Relaxed point defects in Zr3InN (Cmcm)

Each is one defect in a periodic cell, named by the atoms that it adds and removes. Nearby atoms may have rearranged, and its site needn't be the most stable one. Unless it was free, the lattice is the bulk crystal's, which may come from another functional.

One interstitial I atom (IIn14N14Zr42), relaxed in r2SCAN with the lattice free:
71
Lattice="-0.0104 0.0095 9.1172 -11.7979 6.1801 0.0186 23.5471 -24.814 -0.0491" pbc="T T T"
N 1.667 -5.996 0.043
N 5.107 -5.982 0.035
N -0.13 -0.233 0.009
Zr 16.85 -20.173 0.3
Zr 8.442 -13.871 0.3
Zr -1.809 -1.57 0.346
Zr 11.821 -13.75 0.403
Zr 6.66 -7.574 0.41
Zr 1.619 -1.709 0.351
Zr 3.485 -7.254 0.75
In 18.68 -21.701 2.219
Zr 15.09 -18.378 2.224
In 10.167 -15.644 2.218
Zr 6.681 -12.056 2.231
Zr 10.045 -11.892 2.232
In 4.929 -9.552 2.229
Zr 11.739 -18.311 2.263
In 8.261 -9.4 2.278
Zr 1.597 -5.422 2.275
In -0.194 -3.118 2.289
Zr -3.364 0.46 2.292
Zr -6.648 0.782 2.326
In -8.418 3.122 2.287
In 13.476 -15.768 2.366
Zr 3.313 -7.394 3.915
Zr 16.856 -20.242 4.146
Zr 11.825 -13.769 4.084
Zr 6.612 -7.601 4.149
Zr 8.481 -13.921 4.186
Zr -1.779 -1.521 4.209
Zr -10.164 4.595 4.211
N 15.105 -18.808 4.527
N 6.76 -12.567 4.508
N 10.087 -12.384 4.505
N 1.646 -6.05 4.512
N 5.026 -6.028 4.511
N -0.027 -0.095 4.577
N -3.423 -0.038 4.555
Zr 21.85 -23.445 4.847
Zr 5.029 -11.254 4.854
Zr 8.345 -10.998 4.875
Zr -0.091 -4.69 4.886
Zr 3.356 -4.576 4.915
Zr -5.009 1.508 4.901
Zr 13.463 -17.324 4.963
In 3.915 -9.051 6.001
In 11.49 -15.406 6.647
In 20.243 -21.653 6.789
Zr 15.108 -19.371 6.777
Zr 6.732 -12.988 6.806
Zr 10.083 -12.795 6.812
In 6.681 -9.216 6.84
Zr 1.7 -6.547 6.784
Zr 5.057 -6.456 6.842
In -1.841 -3.104 6.815
In 1.573 -3.128 6.806
Zr -0.089 -0.653 6.806
Zr -3.453 -0.488 6.829
In -6.652 3.101 6.84
I 14.037 -15.124 8.217
Zr 4.905 -11.068 8.619
Zr 21.851 -23.446 8.685
Zr 13.319 -17.617 8.713
Zr 8.321 -10.956 8.733
Zr 3.355 -4.564 8.723
Zr -0.083 -4.672 8.757
Zr -4.999 1.539 8.774
N 15.111 -18.831 9.035
N 6.659 -12.455 9.054
N 10.072 -12.364 9.085
N -3.409 -0.013 9.118
